Relaxed point defects in Rb2B2Si3O10 (Fdd2)

Each is one defect in a periodic cell, named by the atoms that it adds and removes. Nearby atoms may have rearranged, and its site needn't be the most stable one. Unless it was free, the lattice is the bulk crystal's, which may come from another functional.

F in place of one O atom (B12FO59Rb12Si18, charge +1), loosely relaxed in r2SCAN:
102
Lattice="-8.869 8.2025 0 -8.869 -8.2025 0 0 8.2025 9.1243" pbc="T T T"
Rb -7.906 -4.805 0.027
O -10.203 -2.925 0.038
O -7.532 2.927 0.023
O -9.793 -7.215 0.078
Si -11.778 -3.313 0.085
Si -5.965 3.343 0.063
Rb -9.802 4.782 0.06
O -7.944 7.262 0.08
O -11.831 -4.89 0.441
O -5.908 4.907 0.456
Si -13.298 4.087 0.636
O -12.625 -2.398 1.13
O -5.107 2.386 1.061
O -9.808 -0.959 1.283
O -7.938 0.97 1.298
O -14.632 -1.165 1.545
Rb -5.334 -0.726 1.476
O -3.09 1.188 1.548
B -3.679 2.538 1.454
B -5.197 5.678 1.477
Rb -12.349 0.725 1.56
Si -1.517 0.8 1.612
O -14.234 3.157 1.598
O -12.332 5.01 1.576
Si -7.334 7.435 1.61
O -16.273 0.809 1.965
O -10.307 7.426 1.962
Si -8.868 -0.009 2.154
O -8.168 6.508 2.646
O -9.541 9.933 2.644
O -3.519 3.153 2.781
O -5.399 5.059 2.803
Rb -9.85 -3.415 3.036
O -10.166 5.276 3.041
B -9.607 6.641 2.988
B -8.1 9.782 3
O -7.901 -0.955 3.093
O -9.813 0.881 3.149
O -16.388 2.937 3.088
Si -14.817 3.344 3.126
Rb -7.911 3.394 3.067
Si -11.729 4.856 3.1
O -11.788 3.285 3.493
O -14.742 4.925 3.478
Si -4.465 4.09 3.667
O -12.562 5.782 4.135
O -13.966 2.431 4.168
O -9.807 7.25 4.314
O -7.919 9.152 4.319
O -5.631 -1.103 4.474
Si -7.181 -0.712 4.526
B -12.536 2.563 4.528
B -13.985 5.691 4.471
O -11.973 1.193 4.642
O -5.394 3.153 4.631
O -3.51 5.017 4.629
Rb -5.414 7.479 4.587
Rb -12.279 8.968 4.578
Si -10.405 0.82 4.663
O -7.393 0.79 4.999
O -10.364 -0.771 5.093
Si -8.865 8.198 5.198
F -7.868 -1.75 5.57
O -9.537 1.706 5.692
O -12.352 3.204 5.839
O -14.218 5.135 5.814
B -8.104 1.557 6.042
O -7.536 2.897 6.137
Rb -9.816 4.85 6.117
Rb -7.906 11.519 6.11
Si -5.966 3.297 6.17
Si -2.989 4.822 6.166
O -1.424 5.338 6.172
B -1.242 6.71 6.217
O -7.927 7.267 6.159
O -9.804 9.136 6.156
O -2.972 3.263 6.519
O -5.906 4.866 6.549
Si -13.304 4.161 6.707
O -5.114 2.359 7.188
O -3.777 5.786 7.199
O -7.921 0.885 7.331
O -0.999 7.266 7.441
B -5.217 5.656 7.572
O -5.776 7.009 7.634
O -11.963 9.357 7.645
B -12.551 10.695 7.56
O -5.4 11.425 7.641
O -12.367 5.074 7.683
Si -7.345 7.419 7.692
Rb -14.224 7.493 7.658
Si -10.387 8.971 7.69
Rb -3.573 9.041 7.686
O -10.324 7.4 8.056
O -7.386 8.989 8.077
Si -8.866 0.026 8.284
O -8.187 6.486 8.722
O -9.541 9.909 8.715
O -5.383 5.042 8.895
O -12.367 11.34 8.865
B -9.624 6.625 9.078
B -8.106 9.774 9.083

F in place of one O atom (B12FO59Rb12Si18, charge -1), loosely relaxed in r2SCAN:
102
Lattice="-8.869 8.2025 0 -8.869 -8.2025 0 0 8.2025 9.1243" pbc="T T T"
O -10.212 -2.91 0.016
Rb -9.813 4.823 0.046
Rb -7.941 -4.794 0.067
Si -11.782 -3.311 0.057
Si -5.962 3.341 0.059
O -7.996 7.269 0.083
O -0.978 0.99 0.158
O -11.832 -4.878 0.448
O -5.923 4.916 0.431
Si -13.316 4.055 0.637
O -12.641 -2.366 1.062
O -5.108 2.441 1.098
O -8.02 1.001 1.192
O -9.789 -0.98 1.311
Rb -5.173 -0.744 1.368
B -5.202 5.7 1.436
O -14.658 -1.152 1.51
Rb -12.31 0.685 1.514
B -3.682 2.578 1.488
O -3.107 1.226 1.608
O -14.246 3.101 1.582
O -12.347 4.964 1.589
Si -7.362 7.431 1.59
Si -1.549 0.803 1.678
O -16.302 0.796 1.976
O -10.37 7.421 2.013
Si -8.802 -0.016 2.15
O -8.197 6.492 2.62
O -9.554 9.907 2.723
O -3.482 3.229 2.794
O -5.368 5.107 2.779
Rb -7.855 3.314 3.04
O -10.186 5.247 3.037
B -9.633 6.61 2.994
B -8.104 9.756 3.031
O -7.778 -0.86 3.067
O -9.777 0.882 3.125
O -16.377 2.897 3.118
Si -14.798 3.295 3.128
Si -11.752 4.816 3.124
Rb -9.691 -3.243 3.177
O -14.718 4.87 3.448
O -11.775 3.237 3.488
Si -4.436 4.159 3.676
Si -6.567 0.07 3.957
O -13.934 2.337 4.126
O -12.571 5.725 4.174
O -9.798 7.199 4.33
O -7.899 9.105 4.337
B -12.494 2.467 4.508
B -14.055 5.678 4.493
O -11.919 1.106 4.608
O -5.382 3.261 4.647
O -3.497 5.099 4.642
O -14.55 7.002 4.609
Rb -5.395 7.489 4.59
Rb -12.282 8.976 4.558
Si -10.328 0.711 4.659
O -10.216 -0.855 5.064
Si -8.866 8.162 5.203
O -7.423 0.624 5.253
O -9.546 1.695 5.682
O -12.346 3.103 5.833
O -14.262 4.99 5.804
F -8.285 -1.858 6.114
B -8.115 1.53 6.082
O -7.551 2.912 6.097
Rb -9.825 4.781 6.091
O -9.822 9.106 6.128
Rb -7.922 11.582 6.114
B -9.694 -1.584 6.202
Si -5.994 3.332 6.165
Si -2.972 4.876 6.188
O -1.413 5.276 6.246
O -7.937 7.223 6.159
O -3.037 3.292 6.492
O -5.964 4.898 6.576
Si -13.293 4.082 6.687
O -5.156 2.385 7.189
O -3.814 5.796 7.224
Rb -14.484 7.458 7.429
O -8.017 1.051 7.484
O -1.083 7.332 7.457
B -12.589 10.713 7.528
O -12.35 5.024 7.638
B -5.241 5.657 7.585
Rb -3.491 8.991 7.643
O -11.999 9.367 7.589
O -5.795 7.023 7.661
Si -7.366 7.427 7.689
Si -10.421 8.995 7.658
O -5.358 11.359 7.663
O -7.444 9.012 7.996
O -10.338 7.446 8.096
Si -8.942 0.051 8.307
O -9.576 9.995 8.618
O -8.198 6.5 8.724
O -12.38 11.331 8.849
O -5.404 5.023 8.909
B -8.149 9.808 9.017
B -9.628 6.644 9.1
O -7.534 11.151 9.092

F in place of one O atom (B12FO59Rb12Si18, atomic moments summing to 0.5 μB), loosely relaxed in r2SCAN:
102
Lattice="-8.869 8.2025 0 -8.869 -8.2025 0 0 8.2025 9.1243" pbc="T T T"
O -10.216 -2.921 0.031
Rb -9.826 4.821 0.023
Rb -7.936 -4.81 0.069
Si -11.789 -3.314 0.073
O -0.971 0.981 0.125
Si -5.964 3.33 0.067
O -7.982 7.27 0.078
O -5.919 4.902 0.441
O -11.848 -4.884 0.457
Si -13.315 4.065 0.635
O -12.642 -2.38 1.094
O -5.12 2.413 1.11
O -7.957 0.978 1.229
O -9.801 -0.978 1.303
Rb -5.178 -0.756 1.328
O -14.658 -1.162 1.521
Rb -12.346 0.696 1.53
B -3.689 2.563 1.49
B -5.209 5.688 1.453
O -3.106 1.213 1.599
O -14.249 3.123 1.587
O -12.35 4.977 1.591
Si -7.359 7.438 1.593
Si -1.539 0.803 1.653
O -16.291 0.805 1.974
O -10.363 7.423 1.994
Si -8.848 0.004 2.127
O -8.197 6.506 2.626
O -9.552 9.918 2.693
O -3.508 3.201 2.807
O -5.394 5.085 2.79
Rb -7.912 3.396 3.045
O -10.183 5.262 3.039
B -9.632 6.629 2.99
B -8.105 9.766 3.022
Rb -9.783 -3.321 3.132
O -7.826 -0.874 3.069
O -9.778 0.905 3.118
O -16.383 2.912 3.115
Si -14.807 3.304 3.127
Si -11.74 4.815 3.115
O -11.767 3.24 3.483
O -14.726 4.884 3.47
Si -4.464 4.138 3.686
Si -6.724 -0.152 4.067
O -13.936 2.363 4.132
O -12.567 5.712 4.177
O -9.811 7.225 4.324
O -7.91 9.121 4.332
B -12.499 2.49 4.509
B -14.012 5.632 4.501
O -11.928 1.126 4.618
O -5.414 3.2 4.634
O -14.496 7.019 4.598
Rb -5.398 7.488 4.589
Rb -12.25 9.003 4.587
Si -10.347 0.733 4.652
O -3.525 5.07 4.654
O -10.229 -0.835 5.032
O -7.331 0.79 5.172
Si -8.868 8.177 5.203
O -9.526 1.697 5.666
O -12.346 3.129 5.832
O -14.25 5.016 5.818
F -8.273 -1.812 6.003
B -8.122 1.591 6.099
Rb -9.84 4.826 6.11
O -9.812 9.119 6.146
Rb -7.926 11.573 6.111
B -9.693 -1.578 6.154
O -7.564 2.952 6.155
Si -5.988 3.332 6.174
Si -2.961 4.875 6.19
O -1.396 5.281 6.196
O -7.934 7.234 6.155
O -3.021 3.294 6.507
O -5.918 4.9 6.552
Si -13.293 4.087 6.705
O -5.145 2.377 7.186
O -3.787 5.804 7.231
O -7.987 1.001 7.431
O -1.054 7.315 7.424
Rb -14.397 7.462 7.515
B -12.577 10.712 7.538
B -5.219 5.663 7.578
Rb -3.494 8.984 7.628
O -11.988 9.366 7.607
O -12.361 5.032 7.659
O -5.787 7.022 7.651
Si -7.359 7.418 7.685
Si -10.413 8.981 7.674
O -5.365 11.358 7.666
O -7.426 8.999 8.018
O -10.345 7.421 8.084
Si -8.927 0.033 8.287
O -8.201 6.493 8.721
O -9.565 9.943 8.673
O -5.398 5.029 8.899
O -12.381 11.33 8.859
B -8.128 9.79 9.035
B -9.633 6.629 9.086
O -7.536 11.136 9.111
